Relaxed structures from a DFT study of Tl on Ga's site at the intrinsic stacking fault on (111) in GaSb (F-43m)

They can include metastable forms and reference structures, such as a clean host or a free molecule. Learned potentials proposed many of the starting structures, and made any amorphous part.

A guest at one site (Ga95Sb96Tl), relaxed in r2SCAN:
192
Lattice="13.009 -7.5107 0 0 15.0215 0 0 0 28.3559" pbc="T T T"
Sb 6.503 -3.756 2.633
Sb 10.843 -3.757 2.64
Sb 0 0 2.638
Sb 4.336 0 2.638
Sb 8.672 0 2.633
Sb 2.168 3.754 2.638
Sb 6.502 3.754 2.64
Sb 10.842 3.755 2.633
Sb 0 7.509 2.633
Sb 4.337 7.509 2.633
Sb 8.674 7.511 2.633
Sb 2.168 11.268 2.64
Ga 8.671 -5.006 3.514
Ga 6.505 -1.252 3.518
Ga 10.839 -1.251 3.514
Ga 2.169 -1.249 3.525
Ga 0.003 2.502 3.524
Ga 4.334 2.502 3.525
Ga 8.675 2.504 3.515
Ga 2.169 6.259 3.518
Ga 6.507 6.26 3.514
Ga 10.841 6.258 3.518
Ga 0 10.012 3.515
Ga 4.337 10.012 3.515
Sb 8.668 -5.004 6.167
Sb 6.504 -1.252 6.172
Sb 2.168 -1.248 6.179
Sb 10.836 -1.249 6.167
Sb 0.003 2.502 6.179
Sb 4.334 2.503 6.179
Sb 8.677 2.507 6.167
Sb 2.168 6.259 6.172
Sb 6.509 6.261 6.167
Sb 10.84 6.259 6.172
Sb 0 10.009 6.167
Sb 4.335 10.01 6.167
Ga 10.835 -6.255 7.046
Ga 13.003 -2.499 7.047
Ga 6.511 1.256 7.047
Ga 4.343 5.012 7.047
Ga 0 12.511 7.046
Ga 4.337 12.511 7.047
Ga 8.672 -2.503 7.057
Ga 2.169 1.253 7.081
Ga 10.841 1.252 7.053
Ga 8.674 5.008 7.057
Ga 2.168 8.762 7.057
Ga 6.505 8.763 7.053
Sb 8.672 -2.503 9.711
Sb 12.998 -2.494 9.696
Sb 2.167 1.253 9.739
Sb 6.516 1.257 9.696
Sb 10.84 1.252 9.705
Sb 4.346 5.017 9.696
Sb 8.672 5.008 9.711
Sb 13.006 4.995 9.696
Sb 2.167 8.764 9.711
Sb 6.504 8.763 9.705
Sb 10.828 8.768 9.695
Sb 4.338 12.506 9.696
Ga 6.507 -3.758 10.599
Ga 10.842 -3.755 10.599
Ga 4.36 -0.013 10.567
Ga 8.677 0.001 10.599
Ga 13.007 0.005 10.599
Ga 2.168 3.784 10.567
Ga 6.504 3.756 10.599
Ga 10.838 3.753 10.599
Ga 4.338 7.516 10.599
Ga 8.668 7.511 10.599
Ga 12.984 7.498 10.567
Ga 2.168 11.268 10.599
Sb 4.473 -0.08 13.219
Sb 2.167 3.918 13.218
Sb 12.872 7.433 13.219
Sb 10.847 -3.759 13.271
Sb 8.701 -0.008 13.27
Sb 13.002 0.03 13.269
Sb 10.817 3.737 13.27
Sb 6.495 3.751 13.271
Sb 4.343 7.542 13.269
Sb 8.644 7.502 13.269
Sb 6.525 11.248 13.27
Sb 2.166 11.275 13.271
Ga 8.679 -2.507 14.164
Ga 12.988 -2.462 14.166
Ga 6.548 1.247 14.166
Tl 2.169 1.256 14.18
Ga 10.84 1.253 14.171
Ga 8.662 5.002 14.163
Ga 12.98 4.972 14.166
Ga 4.353 5.05 14.166
Ga 2.167 8.772 14.164
Ga 6.504 8.764 14.171
Ga 10.795 8.757 14.166
Ga 4.36 12.481 14.167
Sb 10.841 -6.26 16.836
Sb 4.338 -2.503 16.837
Sb 8.674 -2.504 16.833
Sb 6.505 1.251 16.836
Sb 10.841 1.252 16.839
Sb 0.002 5.009 16.836
Sb 4.336 5.008 16.836
Sb 8.673 5.008 16.833
Sb 2.169 8.764 16.834
Sb 6.505 8.763 16.839
Sb -0.001 12.518 16.836
Sb 2.169 1.252 17.014
Ga 6.506 -3.754 17.726
Ga 10.842 -3.754 17.723
Ga 8.673 0 17.726
Ga 6.506 3.757 17.723
Ga 10.841 3.756 17.726
Ga 0.002 7.512 17.726
Ga 4.336 7.511 17.726
Ga 8.674 7.511 17.725
Ga 2.169 11.266 17.724
Ga 4.361 -0.013 17.767
Ga 2.169 3.784 17.766
Ga 12.986 7.497 17.765
Sb 6.507 -3.756 20.379
Sb 10.842 -3.757 20.376
Sb 4.353 -0.01 20.411
Sb 8.674 -0.003 20.379
Sb 2.168 3.774 20.411
Sb 6.504 3.754 20.377
Sb 10.838 3.755 20.379
Sb 0.001 7.513 20.38
Sb 4.335 7.513 20.38
Sb 8.671 7.507 20.379
Sb 12.993 7.501 20.41
Sb 2.168 11.266 20.377
Ga 6.519 -1.261 21.283
Ga 10.844 -1.253 21.261
Ga -0.001 2.504 21.267
Ga 4.339 2.504 21.268
Ga 8.671 2.501 21.261
Ga 2.169 6.275 21.283
Ga 6.503 6.258 21.261
Ga 10.828 6.251 21.283
Ga -0.001 10.016 21.261
Ga 4.338 10.016 21.261
Ga 8.675 10.012 21.261
Ga 2.169 13.767 21.267
Sb 8.674 -5.009 23.916
Sb 6.512 -1.257 23.932
Sb 10.842 -1.254 23.916
Sb -0.001 2.503 23.921
Sb 4.338 2.503 23.922
Sb 8.672 2.501 23.916
Sb 2.168 6.266 23.932
Sb 6.503 6.257 23.916
Sb 10.834 6.254 23.932
Sb 0 10.014 23.916
Sb 4.337 10.015 23.916
Sb 2.168 13.767 23.921
Ga 4.338 -2.505 24.804
Ga 8.68 -2.509 24.808
Ga 2.169 1.251 24.802
Ga 6.506 1.25 24.804
Ga 10.841 1.251 24.798
Ga 0 5.007 24.803
Ga 4.337 5.007 24.804
Ga 8.667 5.002 24.807
Ga 2.169 8.769 24.808
Ga 6.505 8.761 24.798
Ga 10.84 8.761 24.803
Ga 0 12.516 24.804
Sb 10.841 -6.26 27.457
Sb 4.336 -2.504 27.457
Sb 8.677 -2.507 27.46
Sb 2.168 1.251 27.456
Sb 6.504 1.251 27.457
Sb 10.841 1.25 27.452
Sb 0 5.006 27.457
Sb 4.336 5.006 27.457
Sb 8.669 5.004 27.459
Sb 2.168 8.766 27.46
Sb 6.505 8.761 27.452
Sb 0 12.517 27.457
Ga 6.505 -3.757 28.336
Ga 10.844 -3.758 28.343
Ga 0.001 -0.001 28.339
Ga 4.337 -0.001 28.339
Ga 8.674 -0.001 28.336
Ga 2.169 3.754 28.339
Ga 6.502 3.753 28.343
Ga 10.841 3.754 28.336
Ga 0 7.51 28.336
Ga 4.337 7.51 28.336
Ga 8.673 7.51 28.336
Ga 2.169 11.269 28.343

A guest at one site (Ga95Sb96Tl), relaxed in r2SCAN:
192
Lattice="13.009 -7.5107 0 0 15.0215 0 0 0 28.3559" pbc="T T T"
Sb 10.841 -3.757 2.633
Sb 6.495 -3.75 2.624
Sb 0 0 2.638
Sb 4.336 0 2.633
Sb 8.673 0 2.637
Sb 2.169 3.754 2.633
Sb 6.515 3.761 2.624
Sb 10.843 3.756 2.633
Sb 0 7.499 2.624
Sb 4.337 7.511 2.637
Sb 8.674 7.511 2.633
Sb 2.167 11.266 2.633
Ga 8.662 -5.001 3.497
Ga 2.169 -1.252 3.522
Ga 10.841 -1.255 3.518
Ga 6.503 -1.249 3.518
Ga 0.001 2.504 3.522
Ga 4.349 2.51 3.497
Ga 8.677 2.505 3.518
Ga 2.17 6.256 3.518
Ga 6.508 6.261 3.518
Ga 10.842 6.259 3.522
Ga 0.001 10.001 3.497
Ga 4.334 10.015 3.518
Sb 8.653 -4.996 6.145
Sb 4.357 2.515 6.146
Sb 0 9.991 6.145
Sb 2.17 -1.253 6.177
Sb 10.841 -1.256 6.173
Sb 6.503 -1.249 6.173
Sb 0.001 2.504 6.177
Sb 8.677 2.504 6.173
Sb 2.17 6.255 6.173
Sb 6.508 6.261 6.173
Sb 10.841 6.258 6.178
Sb 4.333 10.015 6.173
Ga 10.817 -6.244 7.023
Ga 2.194 1.266 7.022
Ga 0.001 12.489 7.022
Ga 4.339 -2.504 7.062
Ga 8.67 -2.502 7.056
Ga 10.842 1.247 7.056
Ga 6.51 1.254 7.056
Ga 0.002 5.007 7.061
Ga 4.342 5.009 7.056
Ga 8.674 5.007 7.061
Ga 2.169 8.758 7.056
Ga 6.501 8.765 7.056
Sb 10.704 -6.18 9.659
Sb 4.331 -2.501 9.716
Sb 8.65 -2.487 9.711
Sb 10.837 1.222 9.711
Sb 2.308 1.331 9.658
Sb 6.533 1.262 9.711
Sb 0.001 4.999 9.716
Sb 4.36 5.024 9.711
Sb 8.68 5.01 9.716
Sb 2.173 8.733 9.711
Sb 6.477 8.773 9.711
Sb 0 12.357 9.658
Ga 6.497 -3.751 10.606
Ga 10.815 -3.72 10.605
Tl 0.003 -0.001 10.601
Ga 4.383 0.005 10.605
Ga 8.674 -0.001 10.605
Ga 10.824 3.713 10.605
Ga 2.196 3.792 10.605
Ga 6.514 3.76 10.606
Ga 0.001 7.501 10.606
Ga 4.338 7.51 10.605
Ga 8.629 7.516 10.605
Ga 2.187 11.224 10.605
Sb 6.505 -3.756 13.277
Sb 10.84 -3.757 13.276
Sb 4.335 0 13.276
Sb 8.672 -0.001 13.274
Sb 2.168 3.753 13.276
Sb 6.504 3.754 13.277
Sb 10.842 3.755 13.276
Sb 0 7.51 13.276
Sb 4.336 7.51 13.274
Sb 8.673 7.511 13.276
Sb 2.167 11.266 13.276
Sb -0.001 -0.001 13.438
Ga 8.673 -2.504 14.169
Ga 6.503 1.249 14.168
Ga 2.187 1.262 14.208
Ga 10.838 1.251 14.169
Ga -0.001 5.006 14.169
Ga 4.334 5.007 14.168
Ga 8.672 5.006 14.169
Ga 2.168 8.763 14.168
Ga 6.503 8.76 14.169
Ga 10.819 8.773 14.208
Ga -0.001 12.493 14.208
Ga 4.336 12.517 14.169
Sb 4.335 -2.502 16.839
Sb 8.672 -2.502 16.838
Sb 10.841 1.25 16.838
Sb 6.507 1.253 16.838
Sb 0.001 5.005 16.839
Sb 4.339 5.009 16.838
Sb 8.675 5.009 16.84
Sb 2.169 8.761 16.838
Sb 6.503 8.764 16.838
Sb 10.827 -6.25 16.868
Sb 2.183 1.261 16.869
Sb 0.001 12.502 16.869
Ga 6.504 -3.754 17.726
Ga 10.839 -3.745 17.739
Ga 0.001 0.001 17.723
Ga 4.348 -0.002 17.739
Ga 8.674 0.001 17.726
Ga 10.835 3.749 17.739
Ga 2.172 3.766 17.739
Ga 6.507 3.757 17.726
Ga 0.001 7.51 17.726
Ga 4.338 7.511 17.726
Ga 8.664 7.509 17.739
Ga 2.176 11.259 17.739
Sb 6.505 -3.756 20.379
Sb 10.84 -3.75 20.388
Sb -0.001 0 20.376
Sb 4.34 -0.002 20.388
Sb 8.672 0 20.378
Sb 2.168 3.76 20.388
Sb 6.503 3.755 20.379
Sb 10.836 3.753 20.388
Sb 0 7.511 20.379
Sb 4.336 7.511 20.378
Sb 8.668 7.509 20.388
Sb 2.172 11.264 20.388
Ga 8.672 -5.007 21.264
Ga 2.167 -1.251 21.262
Ga 6.508 -1.254 21.266
Ga 10.841 -1.247 21.266
Ga 0 2.503 21.262
Ga 4.337 2.504 21.264
Ga 8.669 2.502 21.266
Ga 2.168 6.264 21.266
Ga 6.501 6.257 21.266
Ga 10.841 6.26 21.262
Ga 0 10.014 21.264
Ga 4.34 10.012 21.266
Sb 8.672 -5.007 23.918
Sb 2.167 -1.251 23.915
Sb 6.506 -1.253 23.919
Sb 10.84 -1.249 23.918
Sb 0 2.502 23.915
Sb 4.336 2.504 23.918
Sb 8.67 2.503 23.918
Sb 2.168 6.261 23.919
Sb 6.502 6.258 23.919
Sb 10.841 6.26 23.915
Sb 0 10.014 23.918
Sb 4.338 10.013 23.919
Ga 10.841 -6.259 24.8
Ga 4.336 -2.503 24.795
Ga 8.674 -2.503 24.802
Ga 2.168 1.252 24.8
Ga 6.504 1.251 24.802
Ga 10.84 1.254 24.802
Ga 0 5.006 24.795
Ga 4.335 5.007 24.802
Ga 8.674 5.008 24.795
Ga 2.169 8.764 24.802
Ga 6.505 8.762 24.802
Ga 0 12.519 24.799
Sb 4.333 -2.502 27.447
Sb 0 5.004 27.447
Sb 8.675 5.009 27.447
Sb 10.841 -6.259 27.454
Sb 8.673 -2.503 27.455
Sb 2.168 1.251 27.453
Sb 6.504 1.252 27.455
Sb 10.841 1.252 27.455
Sb 4.336 5.007 27.455
Sb 2.168 8.763 27.455
Sb 6.505 8.762 27.455
Sb 0 12.519 27.453
Ga 6.5 -3.752 28.329
Ga 10.842 -3.755 28.335
Ga 0 0 28.338
Ga 4.336 -0.001 28.335
Ga 8.673 0 28.338
Ga 2.167 3.755 28.335
Ga 6.509 3.758 28.329
Ga 10.841 3.757 28.335
Ga 0 7.506 28.329
Ga 4.337 7.511 28.338
Ga 8.674 7.51 28.335
Ga 2.169 11.267 28.335

A guest at one site (Ga95Sb96Tl), relaxed in r2SCAN:
192
Lattice="13.009 -7.5107 0 0 15.0215 0 0 0 28.3559" pbc="T T T"
Sb 6.51 -3.757 2.644
Sb 10.842 -3.755 2.641
Sb 0.001 0.001 2.639
Sb 4.338 0.001 2.641
Sb 8.674 0.001 2.634
Sb 2.17 3.756 2.641
Sb 6.502 3.754 2.644
Sb 10.843 3.757 2.641
Sb 0.002 7.516 2.644
Sb 4.338 7.512 2.634
Sb 8.674 7.512 2.641
Sb 2.169 11.267 2.641
Ga 8.677 -5.008 3.527
Ga 2.169 -1.25 3.523
Ga 6.508 -1.25 3.519
Ga 10.842 -1.25 3.519
Ga 0.002 2.504 3.523
Ga 4.335 2.503 3.528
Ga 8.674 2.504 3.519
Ga 2.171 6.261 3.519
Ga 6.505 6.26 3.519
Ga 10.843 6.26 3.523
Ga 0.002 10.019 3.528
Ga 4.339 10.015 3.519
Sb 8.676 -5.008 6.18
Sb 2.168 -1.251 6.178
Sb 6.506 -1.25 6.172
Sb 10.84 -1.251 6.172
Sb 0.001 2.503 6.178
Sb 4.334 2.503 6.181
Sb 8.674 2.503 6.172
Sb 2.17 6.259 6.172
Sb 6.505 6.261 6.172
Sb 10.842 6.26 6.178
Sb 0.001 10.018 6.181
Sb 4.336 10.014 6.172
Ga 10.844 -6.26 7.066
Ga 4.339 -2.504 7.052
Ga 8.672 -2.502 7.055
Ga 2.167 1.251 7.066
Ga 6.507 1.253 7.055
Ga 10.842 1.251 7.055
Ga 0.001 5.01 7.052
Ga 4.339 5.009 7.055
Ga 8.672 5.007 7.052
Ga 2.169 8.762 7.055
Ga 6.504 8.764 7.055
Ga 0.001 12.521 7.066
Sb 10.842 -6.261 9.719
Sb 4.338 -2.506 9.703
Sb 8.669 -2.502 9.706
Sb 10.84 1.248 9.706
Sb 2.165 1.25 9.719
Sb 6.507 1.253 9.707
Sb -0.001 5.01 9.703
Sb 4.338 5.008 9.707
Sb 8.669 5.005 9.703
Sb 2.167 8.758 9.706
Sb 6.5 8.764 9.706
Sb -0.001 12.52 9.719
Ga 6.504 -3.756 10.599
Ga 10.839 -3.749 10.587
Ga 0 0 10.623
Ga 4.342 -0.003 10.588
Ga 8.672 0 10.596
Ga 2.169 3.762 10.588
Ga 6.504 3.755 10.599
Ga 10.835 3.751 10.588
Ga 0 7.511 10.599
Ga 4.336 7.511 10.596
Ga 8.666 7.508 10.588
Ga 2.173 11.262 10.587
Sb 10.837 -3.743 13.253
Sb 4.347 -0.007 13.254
Sb 8.67 -0.002 13.265
Sb 13.007 -0.001 13.269
Sb 10.828 3.745 13.253
Sb 2.168 3.767 13.254
Sb 6.502 3.753 13.269
Sb 4.334 7.509 13.265
Sb 8.658 7.504 13.253
Sb 13.007 7.509 13.297
Sb 2.177 11.256 13.253
Sb 6.503 11.264 13.269
Ga 2.189 1.264 14.129
Ga 13.006 4.976 14.127
Ga 10.813 8.775 14.128
Ga 8.668 -2.502 14.162
Ga 13.006 -2.505 14.159
Ga 6.506 1.249 14.162
Ga 10.836 1.246 14.162
Ga 4.335 5.009 14.162
Ga 8.67 5.005 14.159
Ga 2.168 8.757 14.162
Ga 6.498 8.76 14.162
Ga 4.334 12.516 14.159
Sb 10.702 -6.18 16.778
Sb 4.331 -2.501 16.829
Sb 8.652 -2.485 16.832
Sb 10.833 1.223 16.832
Sb 2.303 1.329 16.779
Sb 6.531 1.259 16.832
Sb 0 5 16.829
Sb 4.356 5.025 16.832
Sb 8.678 5.009 16.829
Sb 2.174 8.734 16.832
Sb 6.476 8.769 16.832
Sb 0 12.357 16.778
Ga 6.498 -3.752 17.721
Ga 10.818 -3.719 17.723
Ga 4.379 0.001 17.723
Ga 8.672 -0.001 17.729
Ga 10.821 3.715 17.723
Ga 2.191 3.791 17.723
Ga 6.512 3.759 17.721
Ga 0 7.502 17.721
Ga 4.336 7.509 17.729
Ga 8.629 7.512 17.723
Tl 13.007 7.508 17.732
Ga 2.189 11.227 17.723
Sb 6.502 -3.755 20.375
Sb 10.84 -3.757 20.377
Sb 4.337 0 20.378
Sb 8.673 -0.001 20.381
Sb 2.169 3.754 20.378
Sb 6.507 3.756 20.375
Sb 10.842 3.754 20.378
Sb 0 7.507 20.375
Sb 4.337 7.51 20.381
Sb 8.673 7.511 20.377
Sb 2.167 11.265 20.378
Sb 0 -0.001 20.554
Ga 8.671 -5.006 21.26
Ga 2.193 -1.266 21.303
Ga 6.504 -1.252 21.263
Ga 10.842 -1.254 21.263
Ga 0.001 2.531 21.303
Ga 4.34 2.505 21.261
Ga 8.674 2.504 21.263
Ga 10.818 6.245 21.303
Ga 2.169 6.257 21.263
Ga 6.507 6.259 21.263
Ga 0.001 10.011 21.26
Ga 4.336 10.015 21.263
Sb 8.674 -5.007 23.916
Sb 6.507 -1.254 23.92
Sb 10.843 -1.25 23.92
Sb 4.338 2.504 23.916
Sb 8.672 2.504 23.92
Sb 2.168 6.261 23.92
Sb 6.505 6.257 23.92
Sb 0.001 10.014 23.916
Sb 4.34 10.015 23.919
Sb 2.186 -1.261 23.95
Sb 0.001 2.523 23.951
Sb 10.825 6.249 23.951
Ga 10.84 -6.257 24.807
Ga 4.352 -2.511 24.824
Ga 8.677 -2.504 24.801
Ga 2.172 1.253 24.807
Ga 6.505 1.25 24.802
Ga 10.842 1.254 24.801
Ga 0.002 5.024 24.824
Ga 4.336 5.007 24.802
Ga 8.66 4.999 24.824
Ga 2.171 8.765 24.801
Ga 6.508 8.761 24.801
Ga 0.002 12.516 24.807
Sb 10.841 -6.257 27.461
Sb 4.345 -2.507 27.473
Sb 8.676 -2.504 27.456
Sb 2.171 1.253 27.461
Sb 6.505 1.252 27.456
Sb 10.843 1.254 27.456
Sb 0.002 5.016 27.473
Sb 4.337 5.007 27.456
Sb 8.668 5.004 27.473
Sb 2.17 8.765 27.456
Sb 6.508 8.763 27.456
Sb 0.002 12.517 27.461
Ga 6.514 -3.758 28.348
Ga 10.843 -3.753 28.344
Ga 0.002 0.001 28.34
Ga 4.34 0.001 28.344
Ga 8.675 0.001 28.337
Ga 2.171 3.757 28.344
Ga 6.5 3.753 28.348
Ga 10.842 3.756 28.344
Ga 0.002 7.52 28.348
Ga 4.339 7.512 28.337
Ga 8.674 7.511 28.344
Ga 2.171 11.267 28.344

A guest at one site (Ga95Sb96Tl), relaxed in r2SCAN:
192
Lattice="13.009 -7.5107 0 0 15.0215 0 0 0 28.3559" pbc="T T T"
Ga 4.36 -0.014 0.026
Ga 2.169 3.781 0.026
Ga 12.988 7.497 0.025
Sb 6.507 -3.756 2.642
Sb 10.841 -3.756 2.64
Sb 8.674 -0.002 2.642
Sb 6.505 3.755 2.64
Sb 10.839 3.755 2.642
Sb 0.001 7.512 2.642
Sb 4.336 7.513 2.642
Sb 8.672 7.509 2.642
Sb 2.168 11.266 2.64
Sb 4.353 -0.01 2.673
Sb 2.168 3.774 2.672
Sb 12.993 7.501 2.672
Ga 8.674 -5.009 3.524
Ga 6.519 -1.26 3.546
Ga 10.843 -1.252 3.524
Ga -0.001 2.505 3.53
Ga 4.339 2.505 3.53
Ga 8.672 2.502 3.525
Ga 2.169 6.275 3.545
Ga 6.503 6.259 3.524
Ga 10.828 6.251 3.545
Ga -0.001 10.016 3.524
Ga 4.338 10.016 3.524
Ga 2.169 13.768 3.53
Sb 8.673 -5.007 6.179
Sb 13.008 -5.006 6.184
Sb 2.168 -1.253 6.184
Sb 6.511 -1.255 6.195
Sb 10.842 -1.252 6.179
Sb 4.338 2.505 6.184
Sb 8.672 2.504 6.18
Sb 2.168 6.267 6.195
Sb 6.503 6.259 6.179
Sb 10.834 6.255 6.195
Sb 0 10.016 6.179
Sb 4.336 10.016 6.179
Ga 10.84 -6.258 7.066
Ga 4.337 -2.504 7.066
Ga 8.679 -2.506 7.071
Ga 2.169 1.252 7.063
Ga 6.506 1.252 7.066
Ga 10.841 1.253 7.06
Ga 0 5.009 7.066
Ga 4.337 5.009 7.066
Ga 8.667 5.004 7.07
Ga 2.168 8.77 7.07
Ga 6.505 8.763 7.06
Ga 0 12.518 7.066
Sb 10.84 -6.258 9.718
Sb 4.335 -2.503 9.718
Sb 8.675 -2.505 9.721
Sb 2.168 1.252 9.716
Sb 6.504 1.253 9.718
Sb 10.84 1.252 9.713
Sb -0.001 5.007 9.718
Sb 4.336 5.007 9.718
Sb 8.669 5.006 9.721
Sb 2.168 8.766 9.721
Sb 6.504 8.763 9.712
Sb 0 12.518 9.718
Ga 6.504 -3.756 10.601
Ga 10.843 -3.755 10.608
Ga 0 0.001 10.603
Ga 4.336 0.001 10.603
Ga 8.674 0.002 10.601
Ga 2.168 3.756 10.603
Ga 6.503 3.755 10.608
Ga 10.841 3.755 10.601
Ga -0.001 7.512 10.601
Ga 4.338 7.512 10.601
Ga 8.672 7.512 10.601
Ga 2.168 11.269 10.608
Sb 10.84 -3.755 13.275
Sb 0 0 13.272
Sb 4.335 0 13.272
Sb 8.672 0.002 13.269
Sb 13.006 -0.001 13.269
Sb 2.168 3.755 13.272
Sb 6.504 3.756 13.276
Sb 10.842 3.754 13.269
Sb 4.338 7.51 13.269
Sb 8.672 7.513 13.269
Sb 2.168 11.266 13.275
Sb 6.502 11.265 13.269
Ga 4.336 -2.503 14.163
Ga 8.667 -2.502 14.156
Ga 2.167 1.251 14.165
Ga 6.503 1.251 14.163
Ga 10.84 1.251 14.164
Ga 0 5.007 14.163
Ga 4.334 5.007 14.163
Ga 8.676 5.009 14.156
Ga 13.007 5.007 14.163
Ga 2.167 8.757 14.156
Ga 6.503 8.762 14.164
Ga 10.84 8.761 14.163
Sb 10.843 -6.258 16.83
Sb 4.336 -2.503 16.83
Sb 8.664 -2.497 16.821
Sb 2.169 1.252 16.834
Sb 6.505 1.253 16.83
Sb 10.842 1.252 16.832
Sb 0.001 5.006 16.83
Sb 4.338 5.006 16.83
Sb 8.684 5.013 16.821
Sb 2.169 8.751 16.821
Sb 6.506 8.763 16.832
Sb 0.003 12.518 16.83
Ga 6.504 -3.754 17.718
Ga 10.831 -3.748 17.699
Ga 0.002 0.001 17.722
Ga 4.338 0.001 17.722
Ga 8.673 0.003 17.718
Ga 2.17 3.756 17.722
Ga 6.518 3.763 17.699
Ga 10.845 3.756 17.718
Ga 0.001 7.509 17.718
Ga 4.339 7.509 17.718
Ga 8.676 7.514 17.718
Ga 2.17 11.252 17.699
Sb 10.822 -3.745 20.344
Sb 6.524 3.766 20.345
Sb 2.169 11.243 20.344
Sb 0 -0.001 20.375
Sb 4.338 -0.002 20.375
Sb 8.671 0.002 20.371
Sb 2.169 3.756 20.375
Sb 10.845 3.755 20.371
Sb -0.001 7.507 20.371
Sb 4.339 7.507 20.371
Sb 8.675 7.513 20.371
Sb 6.501 11.266 20.371
Ga 12.985 -4.993 21.22
Ga 4.362 2.517 21.22
Ga 2.169 13.741 21.22
Ga 8.67 -5.005 21.255
Ga 6.507 -1.253 21.257
Ga 10.838 -1.25 21.254
Ga 8.677 2.506 21.255
Ga 2.169 6.26 21.256
Ga 6.51 6.26 21.254
Ga 10.841 6.258 21.256
Ga 0.001 10.009 21.254
Ga 4.337 10.01 21.255
Sb 12.874 -4.93 23.857
Sb 6.501 -1.25 23.913
Sb 10.82 -1.235 23.911
Sb 8.7 2.512 23.911
Sb 13.004 2.475 23.911
Sb 4.473 2.581 23.858
Sb 2.169 6.253 23.912
Sb 6.527 6.276 23.911
Sb 10.846 6.261 23.912
Sb 4.342 9.986 23.911
Sb 8.647 10.023 23.911
Sb 2.168 13.611 23.857
Ga 8.667 -2.501 24.8
Ga 12.987 -2.468 24.799
Tl 2.169 1.25 24.802
Ga 6.549 1.254 24.799
Ga 10.842 1.251 24.802
Ga 4.361 5.043 24.799
Ga 8.681 5.011 24.8
Ga 12.99 4.967 24.799
Ga 2.169 8.754 24.8
Ga 6.506 8.762 24.802
Ga 10.799 8.765 24.799
Ga 4.357 12.479 24.799
Sb 10.842 -6.258 27.456
Sb 4.335 -2.504 27.456
Sb 8.671 -2.503 27.456
Sb 6.504 1.253 27.456
Sb 10.841 1.251 27.458
Sb -0.001 5.005 27.456
Sb 4.338 5.005 27.456
Sb 8.675 5.008 27.455
Sb 2.169 8.759 27.455
Sb 6.505 8.762 27.458
Sb 0.002 12.517 27.456
Sb 2.169 1.251 27.627
Ga 6.504 -3.755 28.342
Ga 10.839 -3.755 28.341
Ga 8.672 0.001 28.341
Ga 6.508 3.756 28.341
Ga 10.843 3.756 28.341
Ga 0.001 7.509 28.342
Ga 4.337 7.509 28.341
Ga 8.675 7.511 28.342
Ga 2.169 11.263 28.341
